Relaxed structures from a DFT study of an adlayer of SiH3 on Mo(321)

They can include metastable forms and reference structures, such as a clean host or a free molecule. Learned potentials proposed many of the starting structures, and made any amorphous part.

A slab (H21Mo66Si7), relaxed in rev-vdW-DF2 with the first 30 atoms held:
94
Lattice="9.9571 0 0 -1.9914 11.1768 0 0 0 25" pbc="T T F"
Mo 0 0 6
Mo 7.966 1.863 6
Mo 5.974 3.726 6
Mo 3.983 5.588 6
Mo 1.991 7.451 6
Mo 0 9.314 6
Mo 2.987 0.532 6.841
Mo 0.996 2.395 6.841
Mo 8.961 4.258 6.841
Mo 6.97 6.121 6.841
Mo 4.978 7.983 6.841
Mo 2.987 9.846 6.841
Mo 5.974 1.065 7.683
Mo 3.983 2.927 7.683
Mo 1.991 4.79 7.683
Mo 0 6.653 7.683
Mo 7.966 8.516 7.683
Mo 5.974 10.379 7.683
Mo 8.961 1.597 8.525
Mo 6.97 3.46 8.525
Mo 4.978 5.322 8.525
Mo 2.987 7.185 8.525
Mo 0.996 9.048 8.525
Mo -0.996 10.911 8.525
Mo 3.983 0.266 9.366
Mo 1.991 2.129 9.366
Mo 0 3.992 9.366
Mo 7.966 5.854 9.366
Mo 5.974 7.717 9.366
Mo 3.983 9.58 9.366
Mo 6.988 0.794 10.222
Mo 4.984 2.657 10.187
Mo 2.984 4.513 10.188
Mo 1.018 6.385 10.229
Mo -0.989 8.241 10.189
Mo 6.979 10.119 10.188
Mo 6.003 5.034 11.028
Mo 2.031 8.771 11.037
Mo 0.03 1.323 11.052
Mo 8.004 3.179 11.054
Mo 4.033 6.905 11.061
Mo 0.05 10.632 11.077
Mo 2.998 1.855 11.906
Mo 1.012 3.691 11.909
Mo -0.987 5.565 11.898
Mo 6.983 7.425 11.902
Mo 5.008 9.297 11.896
Mo 2.991 11.15 11.87
Mo 7.977 9.832 12.649
Mo 7.987 0.501 12.74
Mo 6.003 2.374 12.722
Mo 4.006 4.237 12.68
Mo 2.025 6.091 12.689
Mo 0.037 7.972 12.735
Mo 2.992 8.478 13.534
Mo 1.087 10.387 13.55
Mo 1.008 0.997 13.62
Mo 8.958 2.853 13.582
Mo 7 4.777 13.553
Mo 4.998 6.623 13.56
Mo 4.043 1.568 14.316
Mo 7.977 7.308 14.329
Mo 2.015 3.569 14.386
Mo 0.028 5.343 14.379
Mo 5.942 9.07 14.411
Mo 4.029 10.935 14.39
Si 6.891 2.157 15.09
Si 4.311 4.64 15.143
Si 0.987 7.722 15.064
Si -1.626 9.818 15.112
H 2.666 7.75 15.19
H 0.37 1.113 15.298
H 8.561 2.367 15.325
H 4.425 6.28 15.335
H 6.779 10.177 15.643
H 2.696 4.708 15.671
H 0.985 6.166 15.695
H 6.816 0.603 15.771
Si 7.791 5.286 15.848
Si 2.045 1.433 15.861
H 3.73 1.382 16.125
H 1.659 3.027 16.139
H -0.556 4.95 16.099
H 7.688 6.943 16.135
H 5.491 8.386 16.133
H 0.79 8.327 16.426
H 6.6 2.694 16.46
H 4.904 4.225 16.452
Si 4.375 9.508 16.511
H -0.998 9.947 16.463
H 3.343 8.602 17.109
H 1.723 0.921 17.223
H 7.383 4.878 17.228
H 5.029 10.172 17.689

A slab (H24Mo66Si8), relaxed in rev-vdW-DF2 with the first 30 atoms held:
98
Lattice="9.9571 0 0 -1.9914 11.1768 0 0 0 25" pbc="T T F"
Mo 0 0 6
Mo 7.966 1.863 6
Mo 5.974 3.726 6
Mo 3.983 5.588 6
Mo 1.991 7.451 6
Mo 0 9.314 6
Mo 2.987 0.532 6.841
Mo 0.996 2.395 6.841
Mo 8.961 4.258 6.841
Mo 6.97 6.121 6.841
Mo 4.978 7.983 6.841
Mo 2.987 9.846 6.841
Mo 5.974 1.065 7.683
Mo 3.983 2.927 7.683
Mo 1.991 4.79 7.683
Mo 0 6.653 7.683
Mo 7.966 8.516 7.683
Mo 5.974 10.379 7.683
Mo 8.961 1.597 8.525
Mo 6.97 3.46 8.525
Mo 4.978 5.322 8.525
Mo 2.987 7.185 8.525
Mo 0.996 9.048 8.525
Mo -0.996 10.911 8.525
Mo 3.983 0.266 9.366
Mo 1.991 2.129 9.366
Mo 0 3.992 9.366
Mo 7.966 5.854 9.366
Mo 5.974 7.717 9.366
Mo 3.983 9.58 9.366
Mo 6.968 0.79 10.187
Mo 5.001 2.661 10.233
Mo 2.992 4.51 10.196
Mo 1.001 6.379 10.188
Mo -0.971 8.246 10.223
Mo 6.976 10.101 10.189
Mo 0.023 1.307 11.03
Mo 4.018 6.889 11.047
Mo 0.039 10.636 11.049
Mo 8.013 3.186 11.057
Mo 6.01 5.049 11.058
Mo 2.039 8.774 11.057
Mo 4.993 0 11.908
Mo 2.982 1.839 11.907
Mo 1.008 3.696 11.92
Mo -0.97 5.582 11.903
Mo 6.97 7.431 11.882
Mo 4.996 9.282 11.914
Mo 7.993 0.527 12.647
Mo 5.99 2.355 12.712
Mo 4.009 4.217 12.741
Mo 2.024 6.112 12.663
Mo 0.04 7.954 12.703
Mo 8.001 9.811 12.723
Mo 6.974 4.711 13.549
Mo 2.989 8.499 13.543
Mo 1.026 1.044 13.559
Mo 8.958 2.912 13.562
Mo 5.036 6.654 13.597
Mo 1 10.301 13.558
Mo 1.977 3.612 14.323
Mo 5.977 9.193 14.329
Mo 0.016 5.374 14.394
Mo 7.967 7.202 14.397
Mo 4.047 10.955 14.386
Mo 3.94 1.574 14.476
Si 8.347 0.872 15.12
Si 4.934 3.95 15.055
Si 2.283 6.467 15.139
Si -1.047 9.585 15.062
H 6.606 4.026 15.222
H 0.626 9.618 15.229
H 8.393 2.531 15.326
H 2.457 8.112 15.321
H 4.633 6.556 15.379
H 6.738 0.908 15.648
H 0.702 6.56 15.64
H 4.953 2.41 15.709
H -1.118 8.028 15.726
Si 1.611 1.647 15.859
Si 6.035 7.239 15.952
H 1.522 3.278 16.118
H -0.338 4.667 16.098
H 5.503 8.797 16.108
H 3.818 10.087 16.052
H 3.293 1.442 16.199
H 4.69 4.494 16.435
H 8.921 0.506 16.453
Si 8.408 5.74 16.468
H 2.881 6.1 16.463
H -1.279 10.104 16.453
Si 2.643 11.162 16.492
H 7.487 4.728 17.078
H 1.65 10.212 17.082
H 1.299 1.239 17.265
H 5.708 6.842 17.36
H -0.961 6.456 17.65
H 5.212 0.714 17.668

A slab (H24Mo66Si8), relaxed in rev-vdW-DF2 with the first 30 atoms held:
98
Lattice="9.9571 0 0 -1.9914 11.1768 0 0 0 25" pbc="T T F"
Mo 0 0 6
Mo 7.966 1.863 6
Mo 5.974 3.726 6
Mo 3.983 5.588 6
Mo 1.991 7.451 6
Mo 0 9.314 6
Mo 2.987 0.532 6.841
Mo 0.996 2.395 6.841
Mo 8.961 4.258 6.841
Mo 6.97 6.121 6.841
Mo 4.978 7.983 6.841
Mo 2.987 9.846 6.841
Mo 5.974 1.065 7.683
Mo 3.983 2.927 7.683
Mo 1.991 4.79 7.683
Mo 0 6.653 7.683
Mo 7.966 8.516 7.683
Mo 5.974 10.379 7.683
Mo 8.961 1.597 8.525
Mo 6.97 3.46 8.525
Mo 4.978 5.322 8.525
Mo 2.987 7.185 8.525
Mo 0.996 9.048 8.525
Mo -0.996 10.911 8.525
Mo 3.983 0.266 9.366
Mo 1.991 2.129 9.366
Mo 0 3.992 9.366
Mo 7.966 5.854 9.366
Mo 5.974 7.717 9.366
Mo 3.983 9.58 9.366
Mo 6.971 0.788 10.186
Mo 5.002 2.658 10.229
Mo 2.993 4.513 10.197
Mo 1.004 6.382 10.191
Mo -0.973 8.242 10.218
Mo 6.973 10.098 10.187
Mo 0.025 1.306 11.023
Mo 8.014 3.189 11.049
Mo 0.042 10.633 11.041
Mo 6.006 5.052 11.055
Mo 4.018 6.898 11.057
Mo 2.038 8.767 11.066
Mo 2.991 1.833 11.885
Mo 1.011 3.688 11.898
Mo -0.97 5.579 11.897
Mo 6.967 7.43 11.885
Mo 4.988 9.288 11.943
Mo 3.018 11.143 11.909
Mo 7.997 0.539 12.638
Mo 6.002 2.361 12.694
Mo 4.012 4.235 12.742
Mo 2.009 6.106 12.659
Mo 0.047 7.949 12.71
Mo 8.007 9.806 12.706
Mo 6.971 4.706 13.546
Mo 1.023 1.04 13.55
Mo 8.968 2.894 13.561
Mo 5.052 6.645 13.63
Mo 2.989 8.472 13.616
Mo 0.99 10.308 13.555
Mo 2.01 3.539 14.335
Mo 6.018 9.24 14.339
Mo 3.979 1.565 14.357
Mo -0.009 5.319 14.391
Mo 8.004 7.195 14.385
Mo 4.033 10.979 14.448
Si 8.366 0.862 15.136
Si 4.952 3.894 15.07
Si 2.368 6.01 15.144
Si -1.086 9.604 15.062
H 6.637 3.989 15.205
H 0.568 9.753 15.244
H 8.426 2.538 15.307
H 2.366 8.023 15.295
H 4.697 6.563 15.423
H 6.729 0.998 15.627
H 0.792 6.39 15.642
H 4.984 2.327 15.665
H -1.052 8.029 15.692
Si 1.791 1.52 15.852
Si 6.097 7.283 15.952
H 3.398 1.181 16.083
H 1.744 3.178 16.146
H -0.4 4.598 16.072
H 5.677 8.891 16.123
Si 2.938 9.363 16.155
H 3.597 10.875 16.231
H 8.914 0.602 16.506
H 4.756 4.423 16.463
Si 8.421 5.748 16.466
H 2.913 6.139 16.533
H -1.327 10.084 16.465
H 1.7 9.672 16.939
H 7.459 4.777 17.082
H 3.764 8.583 17.133
H 1.402 1.116 17.239
H 5.791 6.931 17.377
H -0.913 6.441 17.642

A slab (H24Mo66Si8), relaxed in rev-vdW-DF2 with the first 30 atoms held:
98
Lattice="9.9571 0 0 -1.9914 11.1768 0 0 0 25" pbc="T T F"
Mo 0 0 6
Mo 7.966 1.863 6
Mo 5.974 3.726 6
Mo 3.983 5.588 6
Mo 1.991 7.451 6
Mo 0 9.314 6
Mo 2.987 0.532 6.841
Mo 0.996 2.395 6.841
Mo 8.961 4.258 6.841
Mo 6.97 6.121 6.841
Mo 4.978 7.983 6.841
Mo 2.987 9.846 6.841
Mo 5.974 1.065 7.683
Mo 3.983 2.927 7.683
Mo 1.991 4.79 7.683
Mo 0 6.653 7.683
Mo 7.966 8.516 7.683
Mo 5.974 10.379 7.683
Mo 8.961 1.597 8.525
Mo 6.97 3.46 8.525
Mo 4.978 5.322 8.525
Mo 2.987 7.185 8.525
Mo 0.996 9.048 8.525
Mo -0.996 10.911 8.525
Mo 3.983 0.266 9.366
Mo 1.991 2.129 9.366
Mo 0 3.992 9.366
Mo 7.966 5.854 9.366
Mo 5.974 7.717 9.366
Mo 3.983 9.58 9.366
Mo 6.968 0.793 10.189
Mo 5.001 2.658 10.23
Mo 2.993 4.51 10.192
Mo 0.994 6.381 10.189
Mo -0.974 8.247 10.23
Mo 6.976 10.098 10.192
Mo 0.026 1.302 11.027
Mo 4.009 6.891 11.027
Mo 8.013 3.189 11.06
Mo 6.014 5.045 11.052
Mo 2.039 8.778 11.06
Mo 0.04 10.633 11.052
Mo 4.995 0 11.909
Mo 2.984 1.837 11.905
Mo 1.012 3.695 11.909
Mo -0.979 5.589 11.909
Mo 6.967 7.426 11.905
Mo 4.995 9.283 11.909
Mo 7.995 0.527 12.645
Mo 2.021 6.115 12.645
Mo 5.997 2.362 12.718
Mo 4.014 4.217 12.734
Mo 0.022 7.95 12.718
Mo 7.997 9.805 12.734
Mo 1.03 1.052 13.559
Mo 8.962 2.911 13.553
Mo 6.973 4.716 13.562
Mo 5.013 6.641 13.559
Mo 2.988 8.499 13.553
Mo 0.999 10.304 13.562
Mo 1.992 3.612 14.32
Mo 5.975 9.2 14.32
Mo 0.064 5.376 14.383
Mo 4.046 10.964 14.383
Mo 3.953 1.592 14.472
Mo 7.936 7.181 14.472
Si 8.352 0.876 15.118
Si 4.924 4.018 15.068
Si 2.378 6.465 15.118
Si -1.05 9.607 15.068
H 6.595 4.076 15.249
H 0.621 9.664 15.249
H 8.375 2.539 15.308
H 2.401 8.128 15.308
H 6.74 0.923 15.637
H 0.766 6.512 15.637
H 4.951 2.456 15.696
H -1.023 8.044 15.696
Si 1.628 1.638 15.856
Si 5.611 7.226 15.856
H 1.586 3.264 16.125
H -0.167 4.511 16.05
H 5.568 8.852 16.125
H 3.816 10.1 16.05
H 3.315 1.443 16.197
H 7.298 7.032 16.198
Si 4.652 0.016 16.497
H 8.914 0.531 16.461
H 4.672 4.519 16.463
Si 8.635 5.605 16.496
H 2.94 6.12 16.461
H -1.302 10.107 16.463
H 7.638 4.665 17.095
H 1.664 10.252 17.096
H 1.323 1.233 17.266
H 5.306 6.821 17.266
H 5.247 0.743 17.665
H -0.727 6.331 17.665

A slab (H24Mo66Si8), relaxed in rev-vdW-DF2 with the first 30 atoms held:
98
Lattice="9.9571 0 0 -1.9914 11.1768 0 0 0 25" pbc="T T F"
Mo 0 0 6
Mo 7.966 1.863 6
Mo 5.974 3.726 6
Mo 3.983 5.588 6
Mo 1.991 7.451 6
Mo 0 9.314 6
Mo 2.987 0.532 6.841
Mo 0.996 2.395 6.841
Mo 8.961 4.258 6.841
Mo 6.97 6.121 6.841
Mo 4.978 7.983 6.841
Mo 2.987 9.846 6.841
Mo 5.974 1.065 7.683
Mo 3.983 2.927 7.683
Mo 1.991 4.79 7.683
Mo 0 6.653 7.683
Mo 7.966 8.516 7.683
Mo 5.974 10.379 7.683
Mo 8.961 1.597 8.525
Mo 6.97 3.46 8.525
Mo 4.978 5.322 8.525
Mo 2.987 7.185 8.525
Mo 0.996 9.048 8.525
Mo -0.996 10.911 8.525
Mo 3.983 0.266 9.366
Mo 1.991 2.129 9.366
Mo 0 3.992 9.366
Mo 7.966 5.854 9.366
Mo 5.974 7.717 9.366
Mo 3.983 9.58 9.366
Mo 6.967 0.797 10.184
Mo 5.001 2.659 10.235
Mo 2.994 4.515 10.191
Mo 1.002 6.382 10.185
Mo -0.974 8.247 10.224
Mo 6.974 10.1 10.191
Mo 0.024 1.304 11.032
Mo 6.015 5.035 11.04
Mo 8.016 3.181 11.065
Mo 4.034 6.899 11.072
Mo 2.031 8.778 11.053
Mo 0.033 10.638 11.051
Mo 4.989 0.001 11.911
Mo 2.98 1.847 11.908
Mo 1.01 3.697 11.92
Mo -0.969 5.583 11.903
Mo 6.965 7.42 11.895
Mo 4.983 9.314 11.884
Mo 7.984 0.512 12.661
Mo 5.991 2.351 12.713
Mo 4.014 4.225 12.737
Mo 2.016 6.114 12.66
Mo 0.017 7.951 12.708
Mo 7.976 9.8 12.734
Mo 6.971 4.744 13.538
Mo 5.033 6.679 13.522
Mo 2.976 8.494 13.539
Mo 0.993 10.303 13.55
Mo 1.019 1.044 13.561
Mo 8.962 2.914 13.566
Mo 1.984 3.609 14.32
Mo 5.951 9.05 14.327
Mo 0.016 5.374 14.399
Mo 7.934 7.201 14.45
Mo 4.032 10.933 14.376
Mo 3.951 1.607 14.473
Si 4.96 4.004 15.047
Si 8.359 0.848 15.107
Si 2.307 6.495 15.123
Si -1.029 9.568 15.066
H 6.635 4.021 15.197
H 0.633 9.66 15.237
H 8.396 2.489 15.34
H 2.376 8.156 15.293
H 6.752 0.863 15.642
H 4.949 2.466 15.715
H 0.753 6.516 15.682
H -0.979 7.99 15.688
Si 1.614 1.649 15.857
H 3.779 10.092 16.047
H 1.52 3.279 16.115
H -0.344 4.595 16.061
H 5.408 8.933 16.121
H 3.306 1.449 16.196
H 8.937 0.412 16.415
H 4.726 4.602 16.405
H 3.021 6.159 16.393
Si 4.634 0.02 16.496
Si 8.418 5.677 16.486
Si 6.415 7.673 16.487
H -1.284 10.076 16.457
H 5.408 6.709 17.038
H 7.502 4.657 17.093
H 1.635 10.269 17.096
H 1.306 1.235 17.263
H 5.241 0.74 17.662
H -0.885 6.336 17.667
H 7.031 8.346 17.683

A slab (H27Mo66Si9), relaxed in rev-vdW-DF2 with the first 30 atoms held:
102
Lattice="9.9571 0 0 -1.9914 11.1768 0 0 0 25" pbc="T T F"
Mo 0 0 6
Mo 7.966 1.863 6
Mo 5.974 3.726 6
Mo 3.983 5.588 6
Mo 1.991 7.451 6
Mo 0 9.314 6
Mo 2.987 0.532 6.841
Mo 0.996 2.395 6.841
Mo 8.961 4.258 6.841
Mo 6.97 6.121 6.841
Mo 4.978 7.983 6.841
Mo 2.987 9.846 6.841
Mo 5.974 1.065 7.683
Mo 3.983 2.927 7.683
Mo 1.991 4.79 7.683
Mo 0 6.653 7.683
Mo 7.966 8.516 7.683
Mo 5.974 10.379 7.683
Mo 8.961 1.597 8.525
Mo 6.97 3.46 8.525
Mo 4.978 5.322 8.525
Mo 2.987 7.185 8.525
Mo 0.996 9.048 8.525
Mo -0.996 10.911 8.525
Mo 3.983 0.266 9.366
Mo 1.991 2.129 9.366
Mo 0 3.992 9.366
Mo 7.966 5.854 9.366
Mo 5.974 7.717 9.366
Mo 3.983 9.58 9.366
Mo 6.985 0.795 10.237
Mo 4.987 2.655 10.215
Mo 3 4.522 10.205
Mo 1.005 6.387 10.198
Mo -0.995 8.242 10.182
Mo 6.963 10.104 10.181
Mo 8.011 3.185 11.046
Mo 6.013 5.028 11.042
Mo 4.013 6.911 11.041
Mo 0.022 10.627 11.022
Mo 0.048 1.312 11.052
Mo 2.03 8.77 11.053
Mo 3 1.844 11.902
Mo 1.028 3.72 11.889
Mo -0.958 5.569 11.874
Mo 6.981 7.427 11.888
Mo 4.976 9.298 11.916
Mo 2.978 11.169 11.922
Mo 7.981 0.472 12.7
Mo 4.025 4.238 12.726
Mo 2.007 6.089 12.705
Mo -0.006 7.95 12.699
Mo 7.975 9.823 12.653
Mo 6.025 2.347 12.775
Mo 1.014 1.028 13.548
Mo 9.022 2.879 13.515
Mo 7.055 4.783 13.542
Mo 4.986 6.612 13.538
Mo 1.007 10.343 13.541
Mo 2.969 8.441 13.575
Mo 7.95 7.213 14.333
Mo 3.971 1.715 14.408
Mo 1.963 3.488 14.395
Mo 6.034 9.063 14.381
Mo -0.01 5.411 14.483
Mo 3.94 10.874 14.497
Si 7.142 1.999 15.038
Si 5.105 4.053 15.042
Si 3.008 5.851 15.035
Si 0.807 7.913 15.06
Si -1.612 10.167 15.111
H 8.808 2.118 15.171
H 0.46 0.63 15.323
H 6.705 4.67 15.286
H 4.681 6.566 15.285
H 2.504 8.129 15.31
H 6.736 10.22 15.615
H 2.809 4.273 15.747
H 6.937 0.51 15.753
H 4.672 2.577 15.791
H 0.852 6.282 15.765
Si 1.57 10.867 15.848
H 1.492 2.642 15.967
H 3.372 1.321 16.106
H 7.376 7.028 16.123
H 5.872 8.304 16.1
H 3.27 10.665 16.204
H 6.963 2.595 16.408
Si 0.419 3.834 16.474
H 4.934 4.532 16.459
H 2.893 6.263 16.472
H 0.592 8.298 16.495
Si 4.667 9.335 16.525
H -1.084 9.789 16.459
Si 8.484 5.892 16.552
H 9.44 2.846 17.101
H 3.709 8.363 17.135
H 7.567 4.929 17.246
H 1.276 10.48 17.263
H 1.146 4.445 17.643
H -0.828 6.688 17.653
H 5.254 10.09 17.678

A slab (H27Mo66Si9), relaxed in rev-vdW-DF2 with the first 30 atoms held:
102
Lattice="9.9571 0 0 -1.9914 11.1768 0 0 0 25" pbc="T T F"
Mo 0 0 6
Mo 7.966 1.863 6
Mo 5.974 3.726 6
Mo 3.983 5.588 6
Mo 1.991 7.451 6
Mo 0 9.314 6
Mo 2.987 0.532 6.841
Mo 0.996 2.395 6.841
Mo 8.961 4.258 6.841
Mo 6.97 6.121 6.841
Mo 4.978 7.983 6.841
Mo 2.987 9.846 6.841
Mo 5.974 1.065 7.683
Mo 3.983 2.927 7.683
Mo 1.991 4.79 7.683
Mo 0 6.653 7.683
Mo 7.966 8.516 7.683
Mo 5.974 10.379 7.683
Mo 8.961 1.597 8.525
Mo 6.97 3.46 8.525
Mo 4.978 5.322 8.525
Mo 2.987 7.185 8.525
Mo 0.996 9.048 8.525
Mo -0.996 10.911 8.525
Mo 3.983 0.266 9.366
Mo 1.991 2.129 9.366
Mo 0 3.992 9.366
Mo 7.966 5.854 9.366
Mo 5.974 7.717 9.366
Mo 3.983 9.58 9.366
Mo 6.965 0.792 10.195
Mo 4.988 2.654 10.213
Mo 2.997 4.528 10.219
Mo 1.011 6.382 10.204
Mo -0.991 8.243 10.182
Mo 6.97 10.117 10.178
Mo 0.04 1.315 11.046
Mo 8.007 3.174 11.033
Mo 6.003 5.055 11.042
Mo 0.042 10.631 11.045
Mo 4.011 6.916 11.083
Mo 2.028 8.777 11.051
Mo 2.992 1.841 11.894
Mo 1.009 3.713 11.909
Mo -0.961 5.564 11.857
Mo 6.98 7.434 11.878
Mo 4.988 9.288 11.898
Mo 2.999 11.141 11.902
Mo 8.005 9.818 12.62
Mo 7.961 0.502 12.665
Mo 6.005 2.37 12.7
Mo 4.014 4.225 12.729
Mo 0.018 7.958 12.678
Mo 2.008 6.094 12.754
Mo 8.971 2.891 13.519
Mo 7.038 4.741 13.503
Mo 0.961 1.01 13.565
Mo 5.029 6.566 13.617
Mo 0.977 10.351 13.638
Mo 3.008 8.508 13.675
Mo 7.984 7.195 14.329
Mo 3.989 1.595 14.372
Mo 1.977 3.441 14.387
Mo 6.108 9.146 14.358
Mo -0.024 5.353 14.467
Mo 4.026 11.026 14.455
Si 5.211 3.776 15.005
Si -1.147 9.517 15.027
Si 3.059 5.762 15.053
Si 0.741 7.769 15.083
H 0.387 0.827 15.247
Si 8.585 0.76 15.174
H 8.481 2.475 15.219
H 6.874 4.028 15.165
H 4.773 6.392 15.383
H 2.637 8.297 15.408
H 5.425 1.261 15.48
H 6.769 10.219 15.604
H 6.956 0.693 15.696
H 2.869 4.228 15.739
H 0.807 6.144 15.797
Si 4.186 8.876 15.908
H 1.491 2.674 15.996
Si 2.854 0.082 16.115
H 7.352 7.036 16.085
H 5.841 8.646 16.088
H 3.55 1.616 16.163
H 3.786 10.443 16.211
Si 0.44 3.86 16.494
H 5.063 4.086 16.468
Si 8.391 5.834 16.508
H 2.843 6.247 16.459
H 0.855 8.128 16.541
H -1.179 9.803 16.506
H 8.824 0.832 16.663
H 1.696 0.55 16.937
H 7.439 4.871 17.148
H 1.679 10.444 17.085
H -0.487 2.904 17.175
H 3.88 8.337 17.267
H 1.207 4.501 17.619
H -0.909 6.564 17.648

A slab (H27Mo66Si9), relaxed in rev-vdW-DF2 with the first 30 atoms held:
102
Lattice="9.9571 0 0 -1.9914 11.1768 0 0 0 25" pbc="T T F"
Mo 0 0 6
Mo 7.966 1.863 6
Mo 5.974 3.726 6
Mo 3.983 5.588 6
Mo 1.991 7.451 6
Mo 0 9.314 6
Mo 2.987 0.532 6.841
Mo 0.996 2.395 6.841
Mo 8.961 4.258 6.841
Mo 6.97 6.121 6.841
Mo 4.978 7.983 6.841
Mo 2.987 9.846 6.841
Mo 5.974 1.065 7.683
Mo 3.983 2.927 7.683
Mo 1.991 4.79 7.683
Mo 0 6.653 7.683
Mo 7.966 8.516 7.683
Mo 5.974 10.379 7.683
Mo 8.961 1.597 8.525
Mo 6.97 3.46 8.525
Mo 4.978 5.322 8.525
Mo 2.987 7.185 8.525
Mo 0.996 9.048 8.525
Mo -0.996 10.911 8.525
Mo 3.983 0.266 9.366
Mo 1.991 2.129 9.366
Mo 0 3.992 9.366
Mo 7.966 5.854 9.366
Mo 5.974 7.717 9.366
Mo 3.983 9.58 9.366
Mo 6.964 0.793 10.181
Mo 4.997 2.666 10.231
Mo 2.987 4.51 10.208
Mo 1.003 6.371 10.195
Mo -0.968 8.239 10.222
Mo 6.977 10.099 10.182
Mo 0.019 1.314 11.013
Mo 4.014 6.888 11.047
Mo 0.046 10.634 11.045
Mo 8.012 3.193 11.051
Mo 6.002 5.05 11.057
Mo 2.037 8.774 11.056
Mo 4.991 0.012 11.904
Mo 2.982 1.849 11.905
Mo 1.014 3.695 11.948
Mo -0.96 5.58 11.913
Mo 6.97 7.424 11.871
Mo 4.997 9.287 11.901
Mo 7.995 0.532 12.632
Mo 5.995 2.362 12.702
Mo 2.019 6.098 12.683
Mo 0.042 7.948 12.704
Mo 7.998 9.8 12.699
Mo 3.985 4.204 12.769
Mo 1.01 1.035 13.497
Mo 6.978 4.71 13.541
Mo 2.992 8.534 13.522
Mo 8.954 2.91 13.556
Mo 5.032 6.656 13.584
Mo 0.991 10.313 13.572
Mo 5.986 9.206 14.311
Mo 0.004 5.364 14.45
Mo 7.952 7.185 14.374
Mo 4.062 10.966 14.378
Mo 3.969 1.6 14.489
Mo 1.927 3.575 14.497
Si -1.075 9.543 15.042
Si 8.387 0.851 15.108
Si 4.941 3.982 15.07
Si 2.307 6.55 15.107
H 6.625 4.005 15.195
H 0.601 9.613 15.238
H 8.448 2.51 15.327
H 2.439 8.208 15.278
H 4.643 6.55 15.364
H 6.778 0.907 15.64
H 5.027 2.423 15.682
H 0.732 6.576 15.662
H -1.084 7.982 15.683
Si 1.736 1.262 15.753
Si 6.014 7.272 15.935
H 1.306 2.893 16.046
H 3.86 10.091 16.04
H -0.481 4.709 16.121
H 5.523 8.842 16.094
H 3.4 1.515 16.212
H 8.964 0.495 16.443
H 2.97 6.275 16.415
H -1.333 10.029 16.44
Si 4.708 0.02 16.504
H 4.78 4.513 16.465
Si 8.273 5.792 16.47
H 7.369 4.76 17.075
H 1.709 10.264 17.096
H 1.477 0.895 17.18
Si 1.553 4.236 17.218
H 5.676 6.897 17.349
H 5.306 0.742 17.673
H 2.887 3.754 17.715
H 1.367 5.639 17.692
H -1.106 6.506 17.656
H 0.514 3.436 17.952

A slab (H27Mo66Si9), relaxed in rev-vdW-DF2 with the first 30 atoms held:
102
Lattice="9.9571 0 0 -1.9914 11.1768 0 0 0 25" pbc="T T F"
Mo 0 0 6
Mo 7.966 1.863 6
Mo 5.974 3.726 6
Mo 3.983 5.588 6
Mo 1.991 7.451 6
Mo 0 9.314 6
Mo 2.987 0.532 6.841
Mo 0.996 2.395 6.841
Mo 8.961 4.258 6.841
Mo 6.97 6.121 6.841
Mo 4.978 7.983 6.841
Mo 2.987 9.846 6.841
Mo 5.974 1.065 7.683
Mo 3.983 2.927 7.683
Mo 1.991 4.79 7.683
Mo 0 6.653 7.683
Mo 7.966 8.516 7.683
Mo 5.974 10.379 7.683
Mo 8.961 1.597 8.525
Mo 6.97 3.46 8.525
Mo 4.978 5.322 8.525
Mo 2.987 7.185 8.525
Mo 0.996 9.048 8.525
Mo -0.996 10.911 8.525
Mo 3.983 0.266 9.366
Mo 1.991 2.129 9.366
Mo 0 3.992 9.366
Mo 7.966 5.854 9.366
Mo 5.974 7.717 9.366
Mo 3.983 9.58 9.366
Mo 6.983 0.793 10.227
Mo 4.987 2.657 10.219
Mo 3.002 4.516 10.211
Mo 1.002 6.383 10.196
Mo -0.998 8.239 10.175
Mo 6.971 10.108 10.174
Mo 0.065 1.313 11.046
Mo 8.012 3.185 11.041
Mo 3.996 6.916 11.048
Mo 2.017 8.771 11.047
Mo 0.043 10.625 11.042
Mo 6.005 5.043 11.053
Mo 3.027 1.829 11.925
Mo 1.037 3.712 11.886
Mo -0.96 5.563 11.867
Mo 6.975 7.427 11.89
Mo 4.979 9.28 11.886
Mo 2.985 11.145 11.924
Mo 7.992 9.824 12.622
Mo 8.001 0.482 12.676
Mo 6.039 2.373 12.745
Mo 4.032 4.236 12.747
Mo 1.995 6.083 12.695
Mo -0.004 7.954 12.682
Mo 9.032 2.876 13.501
Mo 7.057 4.778 13.548
Mo 1.019 1.014 13.561
Mo 4.987 6.592 13.612
Mo 1.01 10.377 13.63
Mo 2.978 8.462 13.662
Mo 7.97 7.199 14.33
Mo 6.06 9.07 14.336
Mo 1.975 3.427 14.39
Mo 4.035 10.95 14.388
Mo 4.08 1.653 14.455
Mo -0.004 5.386 14.484
Si 7.161 2.029 15.039
Si 2.905 5.764 15.014
H 8.837 2.119 15.145
Si 5.089 4.125 15.082
Si 0.696 7.896 15.051
Si -1.653 10.123 15.091
H 0.389 0.594 15.291
H 6.721 4.566 15.301
H 5.028 6.571 15.357
H 2.561 8.254 15.399
H 6.669 10.295 15.527
H 7.135 0.488 15.631
H 4.76 2.606 15.794
H 2.812 4.185 15.764
H 0.867 6.227 15.77
H 1.472 2.567 15.938
Si 4.143 8.861 15.906
H 7.403 7.051 16.129
H 5.793 8.651 16.096
Si 1.028 11.055 16.11
H 3.816 1.313 16.237
H 3.743 10.447 16.167
H 7.011 2.571 16.432
H 2.931 6.211 16.444
Si 0.419 3.785 16.459
H 4.919 4.553 16.514
H 0.652 8.23 16.513
H -1.207 9.713 16.457
Si 8.489 5.885 16.553
H 1.893 0.398 16.957
H 9.429 2.808 17.084
H 1.81 10.231 17.096
H 7.563 4.929 17.244
H 3.82 8.346 17.268
H 1.155 4.383 17.629
H -0.804 6.659 17.657
